Relaxed structures: I4/mcm Ni2B(101) on P-6m2 WC(10-10)

3 cells of Ni2B(101) on 6 of WC(10-10), with [1-1-1] along [1-213]; the film is strained by +4.6% and −1.1% in the plane and −1.4% along its normal. The learned potential PET-MAD placed the film on the substrate, for up to three pairs of terminations. DFT then relaxed up to 6 Å on each side of the interface, with the rest of the substrate held and the rest of the film rigid, and the same atoms of each slab alone.

The interface (21 B, 30 C, 42 Ni and 30 W atoms), relaxed in r2SCAN+rVV10:
123
Lattice="2.8329 2.9049 0 -8.4986 8.7147 0 0 0 35.84" pbc="T T F"
W -0.002 2.904 6.905
W 2.83 2.904 6.905
W -2.835 5.809 6.905
W -0.002 5.809 6.905
W -5.668 8.714 6.905
W -2.835 8.714 6.905
C 1.413 1.452 7.631
C -1.42 4.357 7.631
C 1.413 4.357 7.631
C -4.253 7.262 7.631
C -1.42 7.262 7.631
C -4.253 10.167 7.631
W -0.001 1.452 9.336
W -2.834 4.357 9.336
W -0.001 4.357 9.336
W -5.667 7.262 9.336
W -2.834 7.262 9.336
W -5.667 10.167 9.336
C -1.421 2.905 10.192
C 1.411 2.905 10.192
C -4.254 5.81 10.192
C -1.421 5.81 10.192
C -7.087 8.715 10.192
C -4.254 8.715 10.192
W 0 0 11.866
W -2.833 2.905 11.866
W 0 2.905 11.866
W -5.666 5.81 11.866
W -2.833 5.81 11.866
W -5.666 8.715 11.866
C -1.416 1.452 12.705
C 1.416 1.452 12.705
C -4.249 4.357 12.705
C -1.416 4.357 12.705
C -7.082 7.262 12.705
C -4.249 7.262 12.705
W 0 1.452 14.379
W -2.835 4.357 14.39
W -0.001 4.359 14.384
W -5.661 7.269 14.377
W -2.833 7.261 14.385
W -5.663 10.17 14.372
C -1.412 2.905 15.216
C 1.419 2.899 15.208
C -4.251 5.81 15.221
C -1.427 5.815 15.229
C -7.076 8.712 15.214
C -4.236 8.724 15.222
W -0.013 2.887 16.901
W -5.635 5.833 16.892
W -2.824 5.82 16.906
W 0 5.797 16.892
W -5.656 8.728 16.893
W -5.676 11.604 16.878
C -1.428 4.343 17.641
C 1.407 4.347 17.551
C -7.081 10.138 17.585
C -7.025 7.236 17.709
C -4.196 7.311 17.669
C -4.233 4.377 17.809
Ni -1.61 5.632 19.138
Ni -5.528 7.477 19.099
Ni -0.704 0.953 19.216
B -4.584 9.463 19.167
B -3.518 4.593 19.281
Ni -1.654 3.228 19.35
Ni -2.889 7.92 19.374
Ni -6.608 10.043 19.428
B 0.355 2.705 19.627
Ni -3.822 6.116 20.603
Ni -7.52 8.105 20.628
Ni 0.062 4.344 20.683
B -2.087 4.736 20.858
B -5.86 6.644 20.906
B 1.74 2.827 20.956
Ni -4.792 8.497 21.11
Ni -1.016 6.587 21.183
Ni -0.062 1.735 21.312
Ni -1.708 3.18 22.189
Ni -2.683 7.966 22.19
Ni -6.396 9.902 22.198
B -0.667 4.968 22.499
B -4.476 6.878 22.463
B -8.201 8.79 22.495
Ni -2.795 5.494 22.709
Ni -6.556 7.409 22.715
Ni 0.992 3.554 22.757
Ni 0.024 1.699 23.792
Ni -0.921 6.541 23.792
Ni -4.698 8.477 23.792
B -2.096 2.248 24.045
B -3.04 7.09 24.045
B -6.817 9.027 24.045
Ni -1.057 4.038 24.326
Ni -4.835 5.975 24.326
Ni -5.779 10.816 24.326
Ni 1.098 3.532 25.353
Ni -2.679 5.469 25.353
Ni -6.456 7.405 25.353
B -0.682 2.405 25.632
B -1.626 7.247 25.632
B -5.403 9.183 25.632
Ni 0.981 1.018 25.859
Ni -2.796 2.955 25.859
Ni -3.74 7.796 25.859
Ni -0.938 4.028 26.904
Ni -4.715 5.964 26.904
Ni -5.659 10.806 26.904
B 0.738 2.611 27.214
B -3.039 4.547 27.214
B -3.984 9.389 27.214
Ni -1.07 1.52 27.503
Ni -2.014 6.362 27.503
Ni -5.791 8.299 27.503
Ni -2.703 2.988 28.509
Ni -3.648 7.829 28.509
Ni -7.425 9.766 28.509
B 2.124 2.782 28.688
B -1.653 4.718 28.688
B -5.431 6.655 28.688
Ni 0.048 3.35 28.926
Ni -3.729 5.287 28.926
Ni -4.674 10.129 28.926

The strained slab of I4/mcm Ni2B(101) alone (21 B and 42 Ni atoms), relaxed in r2SCAN+rVV10:
63
Lattice="2.8329 2.9049 0 -8.4986 8.7147 0 0 0 23.04" pbc="T T F"
Ni -0.757 0.854 6.632
Ni -1.701 5.696 6.632
Ni -5.479 7.632 6.632
B 0.325 2.609 6.903
B -3.453 4.546 6.903
B -4.397 9.388 6.903
Ni -1.866 3.236 7.022
Ni -2.811 8.077 7.022
Ni -6.587 10.014 7.022
Ni 0.036 4.238 8.074
Ni -3.741 6.175 8.074
Ni -7.518 8.112 8.074
B 1.703 2.827 8.348
B -2.074 4.764 8.348
B -5.851 6.701 8.348
Ni -0.088 1.721 8.695
Ni -1.032 6.562 8.695
Ni -4.809 8.499 8.695
Ni -1.71 3.154 9.671
Ni -2.654 7.995 9.671
Ni -6.431 9.932 9.671
B -0.662 4.93 9.953
B -4.439 6.866 9.953
B -8.216 8.803 9.953
Ni 0.984 3.553 10.188
Ni -2.793 5.489 10.188
Ni -6.57 7.426 10.188
Ni 0.036 1.692 11.263
Ni -0.908 6.534 11.263
Ni -4.686 8.47 11.263
B -2.083 2.241 11.516
B -3.028 7.083 11.516
B -6.805 9.02 11.516
Ni -1.045 4.031 11.797
Ni -4.822 5.968 11.797
Ni -5.767 10.809 11.797
Ni 1.111 3.525 12.824
Ni -2.666 5.462 12.824
Ni -6.444 7.398 12.824
B -0.67 2.398 13.103
B -1.614 7.24 13.103
B -5.391 9.176 13.103
Ni -2.783 2.948 13.33
Ni -3.728 7.79 13.33
Ni -7.505 9.726 13.33
Ni -0.926 4.021 14.375
Ni -4.703 5.957 14.375
Ni -5.647 10.799 14.375
B 0.75 2.604 14.685
B -3.027 4.54 14.685
B -3.971 9.382 14.685
Ni -1.058 1.514 14.974
Ni -2.002 6.355 14.974
Ni -5.779 8.292 14.974
Ni -2.691 2.981 15.98
Ni -3.635 7.822 15.98
Ni -7.413 9.759 15.98
B 2.136 2.775 16.159
B -1.641 4.711 16.159
B -5.418 6.648 16.159
Ni 0.06 3.343 16.397
Ni -3.717 5.28 16.397
Ni -4.661 10.122 16.397
